Relaxed structures from a DFT study of these cases:
- (cyclopentadienyl)tris(dimethylamido)hafnium adsorbed on a full inhibitor layer of (dimethylamino)trimethylsilane (bound by SiMe3(NMe2) → SiC5H14N* + ½ H2; 2.0 per nm²) on bare W(110)
- the reaction HfCp(NMe2)3 → C11H22HfN3* + H* (by C-H scission; HfCp(NMe2)3 = (cyclopentadienyl)tris(dimethylamido)hafnium) at a full inhibitor layer of (dimethylamino)trimethylsilane (bound by SiMe3(NMe2) → SiC5H14N* + ½ H2; 2.0 per nm²) on bare W(110)
- the reaction HfCp(NMe2)3 → Hf(C5H5)(NMe2)2* + NMe2* (HfCp(NMe2)3 = (cyclopentadienyl)tris(dimethylamido)hafnium) at a full inhibitor layer of (dimethylamino)trimethylsilane (bound by SiMe3(NMe2) → SiC5H14N* + ½ H2; 2.0 per nm²) on bare W(110)
- the reaction [C5H14NSi]* + HfCp(NMe2)3 → NMe2* + [C5H14NSi]Hf(C5H5)(NMe2)2* (HfCp(NMe2)3 = (cyclopentadienyl)tris(dimethylamido)hafnium) at a full inhibitor layer of (dimethylamino)trimethylsilane (bound by SiMe3(NMe2) → SiC5H14N* + ½ H2; 2.0 per nm²) on bare W(110)
- (cyclopentadienyl)tris(dimethylamido)hafnium adsorbed on a full inhibitor layer of (dimethylamino)trimethylsilane (bound by SiMe3(NMe2) → SiC5H14N* + ½ H2; 2.0 per nm²), less one molecule per cell, on bare W(110)
- the reaction HfCp(NMe2)3 → C11H22HfN3* + H* (by C-H scission; HfCp(NMe2)3 = (cyclopentadienyl)tris(dimethylamido)hafnium) at a full inhibitor layer of (dimethylamino)trimethylsilane (bound by SiMe3(NMe2) → SiC5H14N* + ½ H2; 2.0 per nm²), less one molecule per cell, on bare W(110)

They can include metastable forms and reference structures, such as a clean host or a free molecule. Learned potentials proposed many of the starting structures, and made any amorphous part.

A slab (C10H28N2Si2W84), relaxed in r2SCAN+rVV10 with the first 42 atoms held:
126
Lattice="12.9382 0 0 -5.9863 11.47 0 0 0 25" pbc="T T F"
W 3.862 0.273 6
W 11.586 0.819 6
W 6.373 1.365 6
W 1.159 1.912 6
W 8.883 2.458 6
W 3.669 3.004 6
W -1.545 3.55 6
W 6.179 4.096 6
W 0.965 4.643 6
W 8.69 5.189 6
W 3.476 5.735 6
W -1.738 6.281 6
W 5.986 6.827 6
W 0.772 7.374 6
W 8.497 7.92 6
W 3.283 8.466 6
W -1.931 9.012 6
W 5.793 9.558 6
W 0.579 10.104 6
W -4.635 10.651 6
W 3.09 11.197 6
W 0 0 8.235
W 7.724 0.546 8.235
W 2.51 1.092 8.235
W 10.235 1.639 8.235
W 5.021 2.185 8.235
W -0.193 2.731 8.235
W 7.531 3.277 8.235
W 2.317 3.823 8.235
W 10.042 4.37 8.235
W 4.828 4.916 8.235
W -0.386 5.462 8.235
W 7.338 6.008 8.235
W 2.124 6.554 8.235
W -3.09 7.101 8.235
W 4.635 7.647 8.235
W -0.579 8.193 8.235
W 7.145 8.739 8.235
W 1.931 9.285 8.235
W -3.283 9.832 8.235
W 4.441 10.378 8.235
W -0.772 10.924 8.235
W 3.86 0.27 10.47
W 11.577 0.814 10.475
W 6.362 1.37 10.452
W 1.158 1.912 10.473
W 8.881 2.457 10.48
W 3.666 3.003 10.471
W -1.535 3.547 10.46
W 6.184 4.108 10.478
W 0.965 4.647 10.469
W 8.684 5.192 10.481
W 3.477 5.73 10.469
W -1.739 6.277 10.474
W 5.981 6.834 10.463
W 0.783 7.388 10.482
W 8.491 7.915 10.484
W 3.283 8.471 10.481
W -1.932 9.013 10.469
W 5.804 9.551 10.454
W 0.582 10.11 10.484
W -4.638 10.656 10.474
W 3.076 11.186 10.482
W 0.014 0.016 12.63
W 2.508 1.098 12.643
W 5.028 2.184 12.619
W -0.208 2.726 12.627
W 2.308 3.817 12.636
W 4.809 4.905 12.628
W -0.398 5.466 12.641
W 2.13 6.541 12.622
W -3.068 7.15 12.644
W 4.64 7.632 12.612
W -0.595 8.195 12.624
W 7.147 8.737 12.632
W -3.285 9.841 12.636
W 4.438 10.359 12.623
W -0.767 10.929 12.622
W 7.749 0.537 12.663
W 10.239 1.662 12.651
W 7.497 3.252 12.655
W 10.042 4.384 12.656
W 7.371 5.996 12.697
W 1.893 9.233 12.807
C 9.369 0.279 14.318
C 8.289 4.638 14.327
H 4.159 10.9 14.536
H 7.792 3.65 14.647
H 9.402 4.413 14.57
H 9.898 1.146 14.807
H 6.229 8.363 15.113
N 1.869 9.336 15.173
H 4.826 6.243 15.334
H -0.253 9.508 15.332
H 5.757 0.368 15.405
H 2.684 7.406 15.435
H -3.182 7.445 15.46
H 0.385 7.864 15.483
H 3.882 8.704 15.46
Si 2.185 11.08 15.625
C 0.56 8.912 15.744
C 2.877 8.426 15.779
H 6.827 1.598 16.032
Si 8.105 5.624 15.975
C 6.607 0.528 16.068
H -2.408 6.014 16.14
C 6.712 8.046 16.064
H 7.721 8.456 16.07
C -3.295 6.649 16.205
N 6.718 6.613 16.206
C 5.39 6.046 16.264
H 5.426 4.963 16.392
H 0.568 9.006 16.838
H 2.815 8.452 16.873
H 6.139 8.511 16.878
H 6.322 0.272 17.094
H 8.932 3.604 17.136
H 4.821 6.473 17.101
H 4.18 10.674 17.111
H 7.17 3.644 17.194
H -3.308 7.12 17.193
C 3.179 11.096 17.219
C 8.068 4.263 17.263
H 9.277 0.668 17.533
H 2.669 10.571 18.031
H 8.106 4.683 18.271
